Relaxed structures from a DFT study of these cases:
- tricarbonyl(trimethylenemethane)ruthenium adsorbed on a full inhibitor layer of 1-octanethiol (bound by OctSH → C8H17S* + ½ H2; 6.1 per nm²) on bare Cu(111)
- the reaction Ru(tmm)(CO)3 → Ru(tmm)(CO)2* + CO* (Ru(tmm)(CO)3 = tricarbonyl(trimethylenemethane)ruthenium) at a full inhibitor layer of 1-octanethiol (bound by OctSH → C8H17S* + ½ H2; 6.1 per nm²) on bare Cu(111)
- the reaction Ru(tmm)(CO)3 → Ru(CO)3* + tmm* (Ru(tmm)(CO)3 = tricarbonyl(trimethylenemethane)ruthenium) at a full inhibitor layer of 1-octanethiol (bound by OctSH → C8H17S* + ½ H2; 6.1 per nm²) on bare Cu(111)
- the reaction [C8H17S]* + Ru(tmm)(CO)3 → [C8H17S]Ru(tmm)(CO)2* + CO (Ru(tmm)(CO)3 = tricarbonyl(trimethylenemethane)ruthenium) at a full inhibitor layer of 1-octanethiol (bound by OctSH → C8H17S* + ½ H2; 6.1 per nm²) on bare Cu(111)
- tricarbonyl(trimethylenemethane)ruthenium adsorbed on a full inhibitor layer of 1-octanethiol (bound by OctSH → C8H17S* + ½ H2; 6.1 per nm²), less one molecule per cell, on bare Cu(111)
- the reaction Ru(tmm)(CO)3 → Ru(tmm)(CO)2* + CO* (Ru(tmm)(CO)3 = tricarbonyl(trimethylenemethane)ruthenium) at a full inhibitor layer of 1-octanethiol (bound by OctSH → C8H17S* + ½ H2; 6.1 per nm²), less one molecule per cell, on bare Cu(111)
- the reaction [C8H17S]* + Ru(tmm)(CO)3 → [C8H17S]Ru(tmm)(CO)2* + CO (Ru(tmm)(CO)3 = tricarbonyl(trimethylenemethane)ruthenium) at a full inhibitor layer of 1-octanethiol (bound by OctSH → C8H17S* + ½ H2; 6.1 per nm²), less one molecule per cell, on bare Cu(111)
- the reaction Ru(tmm)(CO)3 → Ru(CO)3* + tmm* (Ru(tmm)(CO)3 = tricarbonyl(trimethylenemethane)ruthenium) at a full inhibitor layer of 1-octanethiol (bound by OctSH → C8H17S* + ½ H2; 6.1 per nm²), less one molecule per cell, on bare Cu(111)

They can include metastable forms and reference structures, such as a clean host or a free molecule. Learned potentials proposed many of the starting structures, and made any amorphous part.

A slab (C79Cu108H159O3RuS9), relaxed in r2SCAN+rVV10 with the first 54 atoms held:
359
Lattice="13.0813 0 0 -6.5407 11.3288 0 0 0 37.5" pbc="T T F"
Cu 2.907 0 6
Cu 7.267 0 6
Cu 11.628 0 6
Cu 0.727 1.259 6
Cu 5.087 1.259 6
Cu 9.448 1.259 6
Cu -1.454 2.518 6
Cu 2.907 2.518 6
Cu 7.267 2.518 6
Cu 0.727 3.776 6
Cu 5.087 3.776 6
Cu 9.448 3.776 6
Cu -1.454 5.035 6
Cu 2.907 5.035 6
Cu 7.267 5.035 6
Cu -3.634 6.294 6
Cu 0.727 6.294 6
Cu 5.087 6.294 6
Cu -1.454 7.553 6
Cu 2.907 7.553 6
Cu 7.267 7.553 6
Cu -3.634 8.811 6
Cu 0.727 8.811 6
Cu 5.087 8.811 6
Cu -5.814 10.07 6
Cu -1.453 10.07 6
Cu 2.907 10.07 6
Cu 1.454 0 8.056
Cu 5.814 0 8.056
Cu 10.174 0 8.056
Cu -0.727 1.259 8.056
Cu 3.634 1.259 8.056
Cu 7.994 1.259 8.056
Cu 1.454 2.518 8.056
Cu 5.814 2.518 8.056
Cu 10.174 2.518 8.056
Cu -0.727 3.776 8.056
Cu 3.634 3.776 8.056
Cu 7.994 3.776 8.056
Cu -2.907 5.035 8.056
Cu 1.454 5.035 8.056
Cu 5.814 5.035 8.056
Cu -0.727 6.294 8.056
Cu 3.634 6.294 8.056
Cu 7.994 6.294 8.056
Cu -2.907 7.553 8.056
Cu 1.454 7.553 8.056
Cu 5.814 7.553 8.056
Cu -5.087 8.811 8.056
Cu -0.727 8.811 8.056
Cu 3.634 8.811 8.056
Cu -2.907 10.07 8.056
Cu 1.454 10.07 8.056
Cu 5.814 10.07 8.056
Cu 2.165 1.251 10.134
Cu 6.526 1.251 10.134
Cu 10.886 1.25 10.134
Cu -0.004 2.517 10.095
Cu 4.356 2.518 10.094
Cu 8.717 2.517 10.095
Cu 2.179 3.758 10.093
Cu 6.539 3.758 10.094
Cu 10.9 3.758 10.094
Cu -0.012 5.026 10.132
Cu 4.349 5.027 10.132
Cu 8.709 5.026 10.132
Cu -2.184 6.293 10.093
Cu 2.176 6.294 10.092
Cu 6.537 6.293 10.092
Cu -0.002 7.534 10.096
Cu 4.359 7.534 10.097
Cu 8.719 7.533 10.097
Cu -2.196 8.802 10.134
Cu 2.165 8.802 10.135
Cu 6.525 8.802 10.135
Cu -4.366 10.068 10.094
Cu -0.005 10.068 10.093
Cu 4.355 10.068 10.094
Cu -2.183 11.312 10.094
Cu 2.178 11.312 10.095
Cu 6.538 11.311 10.095
Cu 0.731 1.256 12.15
Cu 5.091 1.256 12.149
Cu -1.446 2.561 12.148
Cu 2.915 2.562 12.147
Cu 7.275 2.562 12.148
Cu 0.736 3.726 12.146
Cu 5.097 3.727 12.146
Cu 9.457 3.726 12.147
Cu -1.442 5.03 12.141
Cu 2.918 5.03 12.139
Cu 7.279 5.03 12.14
Cu 0.737 6.333 12.149
Cu -1.446 7.496 12.145
Cu 2.914 7.497 12.145
Cu 7.274 7.497 12.146
Cu -5.81 10.114 12.145
Cu -1.449 10.115 12.144
Cu 2.911 10.114 12.145
Cu -3.63 11.273 12.141
Cu 0.731 11.274 12.142
Cu 5.091 11.274 12.143
Cu 9.452 1.256 12.15
Cu -3.624 6.332 12.151
Cu 5.097 6.332 12.15
Cu -3.63 8.804 12.152
Cu 0.729 8.805 12.151
Cu 5.09 8.804 12.152
S 3.559 1.251 13.91
S 7.921 1.251 13.914
S 12.284 1.251 13.913
S 1.421 5.028 13.916
S 5.785 5.028 13.919
S 10.146 5.028 13.92
S -0.808 8.808 13.912
S 3.556 8.808 13.914
S 7.919 8.807 13.914
H -1.12 4.152 15.24
H 3.239 4.152 15.232
H 7.602 4.154 15.237
H -1.123 5.923 15.229
H 3.235 5.923 15.223
H 7.599 5.924 15.225
H 0.985 0.391 15.286
H 5.345 0.393 15.278
H 9.708 0.395 15.283
H 0.96 2.162 15.282
H 5.317 2.164 15.275
H 9.679 2.166 15.28
C -1.753 5.037 15.346
C 2.605 5.036 15.34
C 6.969 5.039 15.344
H -3.404 7.915 15.295
H 0.954 7.914 15.288
H 5.317 7.916 15.292
H -3.387 9.685 15.282
H 0.972 9.685 15.276
H 5.334 9.687 15.278
C 0.338 1.268 15.375
C 4.697 1.269 15.369
C 9.059 1.27 15.374
C -4.031 8.807 15.379
C 0.328 8.807 15.373
C 4.691 8.809 15.376
C 3.883 1.258 16.649
C 1.836 5.041 16.647
H 3.238 0.371 16.661
H 7.601 0.371 16.666
H 11.957 0.373 16.666
C -0.477 1.259 16.655
C 8.245 1.259 16.654
H -1.153 2.123 16.66
H 3.206 2.121 16.655
H 7.567 2.121 16.66
H 1.174 4.168 16.68
H 5.537 4.173 16.685
H 9.896 4.171 16.687
C -2.523 5.044 16.653
C 6.201 5.046 16.65
H -3.181 5.921 16.681
H 1.177 5.918 16.676
H 5.543 5.923 16.679
H -1.166 7.962 16.661
H 3.197 7.964 16.665
H 7.556 7.961 16.666
C -4.848 8.824 16.657
C -0.488 8.824 16.652
C 3.874 8.826 16.655
H -5.494 9.711 16.662
H -1.132 9.712 16.659
H 3.23 9.714 16.66
H 3.4 4.165 17.849
H 3.404 5.915 17.847
H 7.77 5.919 17.85
H 1.066 0.416 17.905
H 5.428 0.417 17.898
H 9.791 0.42 17.904
C 0.385 1.277 17.912
C 4.746 1.277 17.905
C 9.108 1.279 17.911
H 1.03 2.165 17.904
H 5.39 2.167 17.897
H 9.75 2.169 17.903
H -0.96 4.168 17.858
H 7.764 4.168 17.854
C -1.619 5.045 17.882
C 2.74 5.042 17.875
C 7.106 5.046 17.879
H -0.954 5.918 17.852
H -3.343 7.923 17.911
H 1.016 7.918 17.906
H 5.379 7.924 17.909
C -3.988 8.811 17.915
C 0.373 8.808 17.91
C 4.736 8.813 17.913
H -3.307 9.672 17.906
H 1.057 9.667 17.901
H 5.417 9.673 17.904
H 3.277 0.371 19.19
H 7.64 0.369 19.195
H 11.995 0.372 19.196
C -0.442 1.262 19.191
C 3.919 1.261 19.184
C 8.28 1.261 19.19
H -1.126 2.12 19.192
H 3.233 2.119 19.183
H 7.593 2.117 19.19
H 1.282 4.173 19.196
H 5.643 4.183 19.198
H 10.003 4.182 19.205
C 1.949 5.046 19.176
C -2.41 5.053 19.184
C 6.313 5.053 19.18
H -3.071 5.929 19.199
H 1.286 5.921 19.194
H 5.654 5.93 19.197
H -1.143 7.974 19.19
H 3.22 7.976 19.193
H 7.583 7.971 19.198
C -4.816 8.831 19.194
C -0.456 8.83 19.188
C 3.906 8.834 19.191
H -5.461 9.72 19.195
H -1.095 9.722 19.191
H 3.265 9.725 19.193
H 5.402 2.178 20.443
H -0.885 4.174 20.424
H 3.479 4.169 20.411
H 7.836 4.167 20.419
C 2.818 5.046 20.425
C 7.179 5.047 20.432
C -1.542 5.053 20.434
H -0.872 5.923 20.415
H 3.485 5.918 20.407
H 7.848 5.917 20.421
H 1.087 0.427 20.456
H 5.446 0.431 20.453
H 9.812 0.434 20.456
C 0.4 1.283 20.459
C 4.76 1.287 20.452
C 9.121 1.287 20.459
H 1.042 2.174 20.455
H 9.758 2.181 20.456
H -3.327 7.928 20.459
H 1.023 7.913 20.455
H 5.387 7.921 20.458
C -3.974 8.816 20.462
C 0.385 8.807 20.457
C 4.747 8.812 20.461
H -3.291 9.676 20.457
H 1.076 9.66 20.451
H 5.434 9.668 20.457
H 3.295 0.383 21.745
H 7.657 0.366 21.743
H 12.016 0.371 21.747
C -0.425 1.264 21.739
C 3.934 1.276 21.73
C 8.293 1.262 21.737
H -1.113 2.12 21.744
H 3.245 2.131 21.728
H 7.601 2.114 21.741
H 1.345 4.181 21.735
H 5.686 4.186 21.72
H 10.057 4.201 21.741
C 6.364 5.05 21.718
C -2.349 5.066 21.725
C 2.013 5.052 21.717
H -3.004 5.948 21.736
H 1.352 5.928 21.729
H 5.712 5.933 21.734
H -1.129 7.98 21.746
H 3.23 7.98 21.743
C -4.798 8.833 21.743
C -0.44 8.835 21.736
C 3.919 8.835 21.739
H -5.449 9.718 21.746
H -1.078 9.729 21.739
H 3.281 9.728 21.745
H 7.608 7.969 21.755
H 3.548 5.922 22.942
H 1.114 0.434 22.987
H 9.834 0.44 22.988
H 5.467 0.455 22.991
C 0.426 1.288 23.001
C 4.784 1.313 22.992
C 9.141 1.29 23.002
H 1.065 2.179 22.985
H 5.429 2.199 22.961
H 9.775 2.185 22.988
H 7.868 4.146 22.957
H -0.843 4.174 22.971
H 3.535 4.176 22.955
C 7.213 5.025 22.982
C -1.489 5.06 22.981
C 2.878 5.054 22.97
H -0.81 5.92 22.958
H 7.884 5.893 22.985
H 1.045 7.923 22.992
H 5.405 7.916 22.989
H -3.288 7.951 22.989
C -3.944 8.829 23.004
C 0.412 8.818 22.997
C 4.768 8.808 23.003
H -3.273 9.696 22.986
H 1.106 9.667 22.972
H 5.457 9.661 22.99
H 7.701 0.364 24.338
H 12.069 0.37 24.344
C -0.39 1.267 24.286
C 3.968 1.319 24.277
C 8.321 1.263 24.284
H -1.059 2.131 24.343
H 7.65 2.124 24.342
H 3.297 2.182 24.312
H 5.723 4.142 24.291
H 1.416 4.197 24.331
H 10.099 4.23 24.326
C 6.385 5.012 24.26
C -2.305 5.087 24.266
C 2.07 5.072 24.259
H 5.752 5.902 24.329
H -2.924 5.988 24.32
H 1.429 5.956 24.312
H 3.276 7.969 24.341
C -4.758 8.838 24.29
C 3.948 8.831 24.286
C -0.402 8.864 24.282
H -5.407 9.717 24.341
H 3.328 9.731 24.343
H -1.033 9.757 24.318
H 3.349 0.421 24.357
H -1.061 7.994 24.366
H 7.685 7.953 24.362
H 7.019 4.985 25.147
H -1.662 5.067 25.148
H 2.715 5.079 25.14
H 0.254 1.284 25.168
H 8.962 1.28 25.169
H 4.609 1.355 25.159
H 4.589 8.811 25.17
H -4.111 8.854 25.17
H 0.245 8.879 25.163
O 8.714 6.226 26.781
O 0.285 6.366 26.831
O -2.165 10.332 26.849
C -3.498 6.764 27.296
C -0.625 6.847 27.332
C -2.137 9.299 27.339
Ru -2.098 7.628 28.269
C -2.087 6.22 30.013
C -3.346 8.278 30.013
C -0.935 8.34 30.048
H -2.993 5.635 30.108
H -1.156 5.681 30.135
H -4.28 7.739 30.109
H -3.402 9.353 30.134
H 0.022 7.847 30.171
H -0.936 9.415 30.171
C -2.127 7.61 30.348

A slab (C79Cu108H159O3RuS9), relaxed in r2SCAN+rVV10 with the first 54 atoms held:
359
Lattice="13.0813 0 0 -6.5407 11.3288 0 0 0 37.5" pbc="T T F"
Cu 2.907 0 6
Cu 7.267 0 6
Cu 11.628 0 6
Cu 0.727 1.259 6
Cu 5.087 1.259 6
Cu 9.448 1.259 6
Cu -1.454 2.518 6
Cu 2.907 2.518 6
Cu 7.267 2.518 6
Cu 0.727 3.776 6
Cu 5.087 3.776 6
Cu 9.448 3.776 6
Cu -1.454 5.035 6
Cu 2.907 5.035 6
Cu 7.267 5.035 6
Cu -3.634 6.294 6
Cu 0.727 6.294 6
Cu 5.087 6.294 6
Cu -1.454 7.553 6
Cu 2.907 7.553 6
Cu 7.267 7.553 6
Cu -3.634 8.811 6
Cu 0.727 8.811 6
Cu 5.087 8.811 6
Cu -5.814 10.07 6
Cu -1.453 10.07 6
Cu 2.907 10.07 6
Cu 1.454 0 8.056
Cu 5.814 0 8.056
Cu 10.174 0 8.056
Cu -0.727 1.259 8.056
Cu 3.634 1.259 8.056
Cu 7.994 1.259 8.056
Cu 1.454 2.518 8.056
Cu 5.814 2.518 8.056
Cu 10.174 2.518 8.056
Cu -0.727 3.776 8.056
Cu 3.634 3.776 8.056
Cu 7.994 3.776 8.056
Cu -2.907 5.035 8.056
Cu 1.454 5.035 8.056
Cu 5.814 5.035 8.056
Cu -0.727 6.294 8.056
Cu 3.634 6.294 8.056
Cu 7.994 6.294 8.056
Cu -2.907 7.553 8.056
Cu 1.454 7.553 8.056
Cu 5.814 7.553 8.056
Cu -5.087 8.811 8.056
Cu -0.727 8.811 8.056
Cu 3.634 8.811 8.056
Cu -2.907 10.07 8.056
Cu 1.454 10.07 8.056
Cu 5.814 10.07 8.056
Cu 2.164 1.249 10.134
Cu 6.524 1.249 10.134
Cu 10.885 1.249 10.134
Cu -0.006 2.515 10.093
Cu 4.355 2.515 10.093
Cu 8.715 2.515 10.093
Cu 2.177 3.758 10.095
Cu 6.537 3.758 10.095
Cu 10.898 3.758 10.095
Cu -0.016 5.026 10.134
Cu 4.344 5.026 10.134
Cu 8.705 5.026 10.134
Cu -2.185 6.293 10.094
Cu 2.175 6.293 10.095
Cu 6.536 6.293 10.095
Cu -0.003 7.533 10.093
Cu 4.357 7.533 10.093
Cu 8.718 7.533 10.094
Cu -2.195 8.802 10.132
Cu 2.166 8.801 10.132
Cu 6.527 8.802 10.133
Cu -4.366 10.069 10.091
Cu -0.006 10.069 10.09
Cu 4.355 10.068 10.091
Cu -2.183 11.31 10.095
Cu 2.178 11.309 10.095
Cu 6.538 11.309 10.095
Cu 0.731 1.251 12.149
Cu 5.091 1.252 12.149
Cu 9.452 1.251 12.149
Cu -1.45 2.561 12.146
Cu 2.911 2.562 12.146
Cu 7.271 2.561 12.146
Cu 0.731 3.722 12.142
Cu 5.091 3.722 12.142
Cu 9.451 3.721 12.142
Cu -1.449 5.032 12.149
Cu -3.627 6.339 12.146
Cu 0.734 6.338 12.147
Cu 5.094 6.339 12.147
Cu -1.444 7.504 12.147
Cu 2.916 7.505 12.149
Cu 7.276 7.506 12.149
Cu -3.624 8.806 12.141
Cu 0.736 8.806 12.139
Cu 5.096 8.806 12.141
Cu -5.805 10.107 12.15
Cu -1.444 10.109 12.147
Cu 2.916 10.107 12.148
Cu -3.628 11.272 12.142
Cu 0.733 11.272 12.141
Cu 5.093 11.271 12.141
Cu 2.911 5.033 12.15
Cu 7.271 5.033 12.15
S 3.56 1.249 13.908
S 7.921 1.248 13.908
S 12.283 1.247 13.908
S 1.382 5.032 13.912
S 5.74 5.032 13.912
S 10.102 5.032 13.91
S -0.76 8.808 13.919
S 3.606 8.809 13.924
S 7.97 8.809 13.926
H -3.288 7.929 15.233
H 1.067 7.927 15.221
H 5.431 7.928 15.227
H -3.285 9.7 15.22
H 1.073 9.697 15.206
H 5.437 9.698 15.212
H 9.662 0.349 15.304
H 0.945 0.354 15.304
H 5.303 0.353 15.305
H 0.972 2.124 15.282
H 5.333 2.124 15.283
H 9.695 2.12 15.281
H -1.184 4.2 15.284
H 3.176 4.205 15.291
H 7.535 4.201 15.287
H -1.244 5.97 15.285
H 3.113 5.975 15.29
H 7.475 5.971 15.288
C -3.917 8.817 15.344
C 0.439 8.815 15.332
C 4.804 8.817 15.338
C 9.043 1.247 15.379
C 0.323 1.25 15.379
C 4.682 1.25 15.38
C -1.849 5.063 15.374
C 2.51 5.067 15.379
C 6.87 5.064 15.377
C -0.505 1.28 16.65
H -1.139 2.175 16.648
H 3.223 2.178 16.65
H 7.585 2.177 16.648
C -0.315 8.829 16.646
H 3.165 0.428 16.656
H 7.525 0.428 16.656
H 11.888 0.426 16.655
C 3.855 1.281 16.651
C 8.216 1.28 16.65
H 1.067 4.134 16.664
H 5.427 4.134 16.663
H 9.79 4.131 16.66
C -2.668 5.034 16.65
C 1.689 5.038 16.655
C 6.05 5.036 16.653
H -3.367 5.88 16.653
H 0.99 5.883 16.656
H 5.352 5.883 16.655
H -0.984 7.961 16.689
H 3.381 7.963 16.696
H 7.74 7.96 16.699
C -4.673 8.828 16.658
C 4.05 8.831 16.653
H -5.324 9.71 16.693
H -0.965 9.711 16.681
H 3.399 9.713 16.687
H -3.103 7.942 17.847
H 1.256 7.943 17.833
H 5.62 7.944 17.841
H -3.087 9.693 17.842
H 1.273 9.693 17.827
H 5.637 9.695 17.835
H 0.975 0.358 17.918
H 5.334 0.356 17.918
H 9.692 0.353 17.919
C 0.345 1.257 17.915
C 4.705 1.256 17.916
C 9.066 1.255 17.915
H 1.04 2.107 17.909
H 5.401 2.105 17.91
H 9.765 2.101 17.907
H -1.107 4.233 17.905
H 3.25 4.239 17.913
H 7.61 4.235 17.91
C -1.811 5.074 17.91
C 2.545 5.081 17.916
C 6.907 5.077 17.914
H -1.191 5.98 17.904
H 3.165 5.987 17.909
H 7.528 5.983 17.907
C -3.755 8.824 17.878
C 0.604 8.824 17.864
C 4.968 8.827 17.872
H 3.17 0.445 19.189
H 11.893 0.444 19.187
H 7.528 0.451 19.188
C -0.492 1.292 19.187
C 3.868 1.292 19.189
C 8.23 1.295 19.188
H -1.121 2.192 19.184
H 3.24 2.193 19.186
H 7.605 2.199 19.184
H 1.094 4.138 19.195
H 5.455 4.135 19.193
H 9.818 4.13 19.187
C -2.643 5.037 19.185
C 1.713 5.045 19.192
C 6.075 5.041 19.19
H -3.349 5.877 19.184
H 1.007 5.885 19.189
H 5.369 5.882 19.187
H -0.843 7.966 19.203
H 3.517 7.971 19.209
H 7.876 7.967 19.215
C -4.533 8.834 19.188
C -0.174 8.835 19.173
C 4.19 8.839 19.181
H -5.19 9.714 19.211
H -0.832 9.713 19.195
H 3.533 9.719 19.203
H -2.995 7.952 20.411
H 1.369 7.96 20.396
H 5.727 7.957 20.405
C -3.654 8.83 20.431
C 0.708 8.837 20.414
C 5.068 8.835 20.424
H -2.987 9.702 20.41
H 1.372 9.71 20.39
H 5.735 9.707 20.405
H 0.973 0.364 20.46
H 5.33 0.361 20.463
H 9.687 0.357 20.462
C 0.342 1.263 20.46
C 4.702 1.262 20.462
C 9.064 1.261 20.46
H 1.04 2.11 20.459
H 5.402 2.107 20.459
H 9.769 2.103 20.457
H -1.1 4.239 20.457
H 7.62 4.248 20.46
H 3.257 4.251 20.464
C -1.807 5.078 20.457
C 2.55 5.09 20.463
C 6.912 5.086 20.46
H -1.187 5.985 20.456
H 3.17 5.996 20.459
H 7.531 5.993 20.456
H 3.173 0.45 21.743
H 11.893 0.447 21.737
H 7.527 0.462 21.738
C -0.488 1.293 21.736
C 3.872 1.297 21.737
C 8.234 1.302 21.736
H -1.115 2.195 21.743
H 3.243 2.198 21.74
H 7.615 2.209 21.741
H 1.099 4.148 21.746
H 5.465 4.141 21.745
H 9.819 4.134 21.731
C -2.641 5.039 21.73
C 6.083 5.049 21.737
C 1.721 5.053 21.74
H -3.346 5.881 21.732
H 1.018 5.896 21.746
H 5.375 5.888 21.739
H -0.747 7.963 21.738
H 3.602 7.965 21.735
H 7.963 7.963 21.748
C -4.452 8.835 21.728
C -0.089 8.842 21.71
C 4.268 8.838 21.719
H -5.115 9.71 21.743
H -0.761 9.711 21.721
H 3.605 9.713 21.735
H 1.458 8 22.943
H 5.798 7.965 22.948
H 1.43 9.747 22.931
H 0.984 0.353 22.982
H 5.346 0.367 22.991
H 9.698 0.352 22.986
C 0.358 1.253 23.001
C 4.719 1.267 23.002
C 9.081 1.258 23.001
H 1.059 2.097 22.991
H 5.419 2.111 22.985
H 9.789 2.094 22.988
H -1.097 4.238 22.993
H 3.278 4.253 22.985
H 7.638 4.257 22.989
C -1.802 5.077 23
C 2.569 5.09 23.005
C 6.93 5.094 23.001
H -1.182 5.981 22.994
H 3.186 5.996 22.997
H 7.548 6 22.984
H -2.922 7.962 22.959
C -3.583 8.837 22.979
C 5.132 8.835 22.973
C 0.782 8.863 22.958
H -2.92 9.71 22.953
H 5.79 9.712 22.959
C -0.023 8.856 24.249
H 3.225 0.447 24.348
H 7.575 0.448 24.338
H 11.935 0.43 24.331
C -0.461 1.281 24.283
C 3.899 1.305 24.285
C 8.262 1.297 24.283
H -1.064 2.192 24.348
H 3.282 2.207 24.333
H 7.659 2.209 24.339
H 1.143 4.128 24.33
H 5.509 4.148 24.342
H 9.836 4.128 24.317
C -2.635 5.035 24.273
C 1.751 5.036 24.287
C 6.112 5.059 24.284
H -3.316 5.89 24.326
H 5.425 5.908 24.339
H -0.629 7.949 24.33
H 3.677 7.937 24.313
H 8.051 7.96 24.342
C -4.389 8.843 24.271
C 4.319 8.82 24.26
H -5.04 9.72 24.327
H -0.708 9.709 24.295
H 3.667 9.696 24.329
H 1.07 5.89 24.36
H 4.961 8.815 25.144
H -3.739 8.855 25.149
H 0.63 8.901 25.123
H 0.178 1.249 25.168
H 4.541 1.294 25.169
H 8.903 1.266 25.167
H -2.001 5.05 25.161
H 2.394 5.047 25.171
H 6.752 5.09 25.169
H -2.348 6.89 26.639
H -1.319 8.412 26.673
O -0.213 3.751 26.815
O 2.353 7.608 26.827
C -1.672 7.531 27.193
C -0.136 4.758 27.354
C 1.456 7.148 27.368
Ru -0.052 6.422 28.295
C -1.764 7.564 28.618
H -2.767 5.644 28.729
H -0.37 9.217 28.793
C -2.085 6.315 29.236
C -0.74 8.319 29.271
C 0.928 5.752 29.792
H -2.064 6.246 30.316
H -0.685 8.298 30.353
O 1.494 5.369 30.709
